Relaxed surfaces of La2RuZn (P21/m)

Miller indices refer to the conventional cell with roughly a = 6.2 Å, b = 4.1 Å, c = 8.6 Å, beta = 110.1°. A slab's termination, or an adsorbate's site, needn't be the most stable one. Unless it was free, the lattice is the bulk crystal's, which may come from another functional.

A (10-1) slab (8 La, 4 Ru and 4 Zn atoms), relaxed in RPBE:
16
Lattice="4.137 0 0 0 8.7894 0 0 0 24.7795" pbc="T T F"
La 3.103 2.91 7.866
La 3.103 7.892 7.876
Zn 1.034 5.401 8.486
Ru 1.034 1.016 8.761
Ru 3.103 5.362 10.236
Zn 3.103 0.967 10.425
La 1.034 3.425 11
La 1.034 7.326 11.059
La 3.103 5.503 13.721
La 3.103 0.614 13.779
Zn 1.034 3.072 14.354
Ru 1.034 7.466 14.544
Ru 3.103 3.023 16.019
Zn 3.103 7.427 16.294
La 1.034 1.129 16.913
La 1.034 4.937 16.903

A (10-1) slab with H added as an adsorbate (1 H, 16 La, 8 Ru and 8 Zn atoms), relaxed in RPBE with the first 16 atoms held:
33
Lattice="8.2739 0 0 0 8.7894 0 0 0 24.7795" pbc="T T F"
La 3.103 2.91 6.616
La 7.24 2.91 6.616
La 3.103 7.892 6.626
La 7.24 7.892 6.626
Zn 1.034 5.401 7.236
Zn 5.171 5.401 7.236
Ru 1.034 1.016 7.511
Ru 5.171 1.016 7.511
Ru 3.103 5.362 8.986
Ru 7.24 5.362 8.986
Zn 3.103 0.967 9.175
Zn 7.24 0.967 9.175
La 1.034 3.425 9.75
La 5.171 3.425 9.75
La 1.034 7.326 9.809
La 5.171 7.326 9.809
La 3.103 5.534 12.433
La 3.105 0.602 12.504
La 7.241 0.678 12.536
La 7.241 5.444 12.479
Zn 1.189 3.08 13.197
Zn 5.021 3.08 13.198
Ru 1.072 7.47 13.296
Ru 5.135 7.475 13.296
Ru 7.243 2.806 14.714
Zn 3.107 7.448 15.033
Zn 7.239 7.362 14.982
Ru 3.104 3.207 15.296
La 0.988 1.073 15.693
La 5.223 1.072 15.694
La 1.108 4.929 15.708
La 5.098 4.932 15.707
H 3.111 2.389 16.822

A (10-1) slab with H added as an adsorbate (1 H, 16 La, 8 Ru and 8 Zn atoms), relaxed in RPBE with the first 16 atoms held:
33
Lattice="8.2739 0 0 0 8.7894 0 0 0 24.7795" pbc="T T F"
La 3.103 2.91 6.616
La 7.24 2.91 6.616
La 3.103 7.892 6.626
La 7.24 7.892 6.626
Zn 1.034 5.401 7.236
Zn 5.171 5.401 7.236
Ru 1.034 1.016 7.511
Ru 5.171 1.016 7.511
Ru 3.103 5.362 8.986
Ru 7.24 5.362 8.986
Zn 3.103 0.967 9.175
Zn 7.24 0.967 9.175
La 1.034 3.425 9.75
La 5.171 3.425 9.75
La 1.034 7.326 9.809
La 5.171 7.326 9.809
La 7.24 0.596 12.533
La 3.103 5.521 12.464
La 7.24 5.512 12.479
La 3.103 0.617 12.598
Zn 1.006 3.101 13.127
Zn 5.199 3.101 13.127
Ru 1.031 7.468 13.377
Ru 5.175 7.468 13.377
Ru 3.103 3.279 14.717
Ru 7.24 2.782 14.825
Zn 7.24 7.386 15.077
Zn 3.103 7.575 15.117
La 0.923 1.184 15.702
La 5.283 1.184 15.702
La 1.196 5.051 15.698
La 5.009 5.051 15.698
H 3.103 6.373 16.529

A (10-1) slab (16 La, 8 Ru and 8 Zn atoms), relaxed in RPBE with the first 16 atoms held:
32
Lattice="8.2739 0 0 0 8.7894 0 0 0 24.7795" pbc="T T F"
La 3.103 2.91 6.616
La 7.24 2.91 6.616
La 3.103 7.892 6.626
La 7.24 7.892 6.626
Zn 1.034 5.401 7.236
Zn 5.171 5.401 7.236
Ru 1.034 1.016 7.511
Ru 5.171 1.016 7.511
Ru 3.103 5.362 8.986
Ru 7.24 5.362 8.986
Zn 3.103 0.967 9.175
Zn 7.24 0.967 9.175
La 1.034 3.425 9.75
La 5.171 3.425 9.75
La 1.034 7.326 9.809
La 5.171 7.326 9.809
La 3.099 0.63 12.531
La 7.252 0.616 12.529
La 3.11 5.523 12.475
La 7.232 5.503 12.468
Zn 0.996 3.075 13.131
Zn 5.124 3.083 13.131
Ru 5.283 7.406 13.308
Ru 1.146 7.528 13.304
Ru 7.167 2.89 14.788
Ru 3.027 3.185 14.816
Zn 7.359 7.409 15.046
Zn 3.219 7.48 15.05
La 1.099 1.118 15.678
La 5.334 1.161 15.697
La 1.204 4.939 15.69
La 5.231 4.989 15.661

A (10-1) slab with OH added as an adsorbate (1 H, 16 La, 1 O, 8 Ru and 8 Zn atoms), relaxed in RPBE with the first 16 atoms held:
34
Lattice="8.2739 0 0 0 8.7894 0 0 0 24.7795" pbc="T T F"
La 3.103 2.91 6.616
La 7.24 2.91 6.616
La 3.103 7.892 6.626
La 7.24 7.892 6.626
Zn 1.034 5.401 7.236
Zn 5.171 5.401 7.236
Ru 1.034 1.016 7.511
Ru 5.171 1.016 7.511
Ru 3.103 5.362 8.986
Ru 7.24 5.362 8.986
Zn 3.103 0.967 9.175
Zn 7.24 0.967 9.175
La 1.034 3.425 9.75
La 5.171 3.425 9.75
La 1.034 7.326 9.809
La 5.171 7.326 9.809
La 3.103 0.55 12.523
La 7.24 0.713 12.491
La 3.103 5.508 12.47
La 7.24 5.485 12.494
Zn 1.159 3.094 13.18
Zn 5.047 3.094 13.18
Ru 1.055 7.495 13.31
Ru 5.149 7.494 13.311
Ru 7.24 3.118 14.567
Zn 7.24 7.526 14.934
Ru 3.103 2.652 14.954
Zn 3.102 7.246 15.072
La 1.146 1.049 15.682
La 5.059 1.049 15.682
La 0.787 4.907 15.873
La 5.418 4.907 15.873
O 7.239 5.212 17.486
H 7.239 6.01 18.043

A (10-1) slab with OH added as an adsorbate (1 H, 16 La, 1 O, 8 Ru and 8 Zn atoms), relaxed in RPBE with the first 16 atoms held:
34
Lattice="8.2739 0 0 0 8.7894 0 0 0 24.7795" pbc="T T F"
La 3.103 2.91 6.616
La 7.24 2.91 6.616
La 3.103 7.892 6.626
La 7.24 7.892 6.626
Zn 1.034 5.401 7.236
Zn 5.171 5.401 7.236
Ru 1.034 1.016 7.511
Ru 5.171 1.016 7.511
Ru 3.103 5.362 8.986
Ru 7.24 5.362 8.986
Zn 3.103 0.967 9.175
Zn 7.24 0.967 9.175
La 1.034 3.425 9.75
La 5.171 3.425 9.75
La 1.034 7.326 9.809
La 5.171 7.326 9.809
La 3.069 0.621 12.524
La 7.274 0.617 12.524
La 3.109 5.477 12.477
La 7.233 5.478 12.476
Zn 5.174 3.035 13.062
Zn 1.033 3.139 13.237
Ru 5.172 7.298 13.263
Ru 1.035 7.656 13.316
Ru 3.176 2.869 14.726
Ru 7.167 2.863 14.734
Zn 3.113 7.373 15.006
Zn 7.231 7.369 15.008
La 1.034 1.09 15.679
La 5.174 1.083 15.682
La 5.169 4.852 15.655
La 1.041 4.974 16.054
O 1.065 4.968 18.215
H 1.081 4.865 19.175

A (10-1) slab (16 La, 8 Ru and 8 Zn atoms), relaxed in RPBE with the first 16 atoms held:
32
Lattice="8.2739 0 0 0 8.7894 0 0 0 24.7795" pbc="T T F"
La 3.103 2.91 6.616
La 7.24 2.91 6.616
La 3.103 7.892 6.626
La 7.24 7.892 6.626
Zn 1.034 5.401 7.236
Zn 5.171 5.401 7.236
Ru 1.034 1.016 7.511
Ru 5.171 1.016 7.511
Ru 3.103 5.362 8.986
Ru 7.24 5.362 8.986
Zn 3.103 0.967 9.175
Zn 7.24 0.967 9.175
La 1.034 3.425 9.75
La 5.171 3.425 9.75
La 1.034 7.326 9.809
La 5.171 7.326 9.809
La 3.103 0.627 12.531
La 7.24 0.62 12.537
La 3.103 5.506 12.473
La 7.24 5.517 12.474
Zn 1.027 3.079 13.113
Zn 5.179 3.079 13.114
Ru 1.033 7.469 13.307
Ru 5.171 7.468 13.308
Ru 3.103 2.995 14.76
Ru 7.24 3.082 14.786
Zn 3.102 7.43 15.046
Zn 7.24 7.454 15.053
La 1.05 1.145 15.676
La 5.154 1.145 15.676
La 1.013 4.955 15.661
La 5.191 4.955 15.661

A (010) slab (8 La, 4 Ru and 4 Zn atoms), relaxed in RPBE with the first 8 atoms held:
16
Lattice="6.3221 0 0 3.3022 8.1455 0 0 0 21.8454" pbc="T T F"
Zn 3.214 2.319 9.888
La 6.242 3.309 9.888
Ru 4.698 6.358 9.888
La 8.076 7.757 9.888
La 1.548 0.388 11.957
Ru 4.926 1.787 11.957
La 3.383 4.836 11.957
Zn 6.41 5.827 11.957
La 1.215 0.696 7.681
Ru 5.414 1.591 7.901
Zn 6.482 5.92 7.905
La 3.453 4.875 8.088
La 6.171 3.271 13.757
Zn 3.142 2.225 13.94
Ru 4.211 6.555 13.944
La 8.409 7.449 14.164

A (010) slab (8 La, 4 Ru and 4 Zn atoms), relaxed in RPBE with the first 8 atoms held:
16
Lattice="6.3221 0 0 3.3022 8.1455 0 0 0 21.8454" pbc="T T F"
La 1.215 0.696 6.431
Ru 5.414 1.591 6.651
Zn 6.482 5.92 6.655
La 3.453 4.875 6.838
Zn 3.214 2.319 8.638
La 6.242 3.309 8.638
Ru 4.698 6.358 8.638
La 8.076 7.757 8.638
La 3.179 4.737 10.633
La 1.5 0.356 10.727
Zn 6.326 5.818 10.82
Ru 4.954 1.786 11.098
Ru 4.185 6.361 12.6
La 6.068 3.281 12.666
Zn 3.012 2.173 12.817
La 8.427 7.334 12.983

A (010) slab with CO added as an adsorbate (1 C, 8 La, 1 O, 4 Ru and 4 Zn atoms), relaxed in RPBE with the first 8 atoms held:
18
Lattice="6.3221 0 0 -3.02 8.1455 0 0 0 21.8454" pbc="T T F"
La 1.215 0.696 6.431
Ru 5.414 1.591 6.651
Zn 0.16 5.92 6.655
La 3.453 4.875 6.838
Zn 3.214 2.319 8.638
La -0.081 3.309 8.638
Ru -1.624 6.358 8.638
La 1.754 7.757 8.638
Zn 0.261 5.773 10.496
La 3.388 4.877 10.628
La 1.467 0.392 10.81
Ru 4.938 1.697 11.197
Ru -1.177 6.286 12.588
Zn 2.959 2.46 12.688
La -0.236 3.406 12.778
La 1.486 7.6 12.974
C -2.155 6.887 14.022
O 3.394 7.289 14.87

A (010) slab (8 La, 4 Ru and 4 Zn atoms), relaxed in RPBE with the first 8 atoms held:
16
Lattice="6.3221 0 0 -3.02 8.1455 0 0 0 21.8454" pbc="T T F"
La 1.215 0.696 6.431
Ru 5.414 1.591 6.651
Zn 0.16 5.92 6.655
La 3.453 4.875 6.838
Zn 3.214 2.319 8.638
La -0.081 3.309 8.638
Ru -1.624 6.358 8.638
La 1.754 7.757 8.638
La 3.372 4.88 10.612
Zn 0.183 5.766 10.563
La 1.464 0.393 10.834
Ru 4.868 1.805 11.142
Zn 2.919 2.459 12.746
La -0.281 3.292 12.706
Ru -0.916 6.468 12.726
La 1.178 7.434 13.12
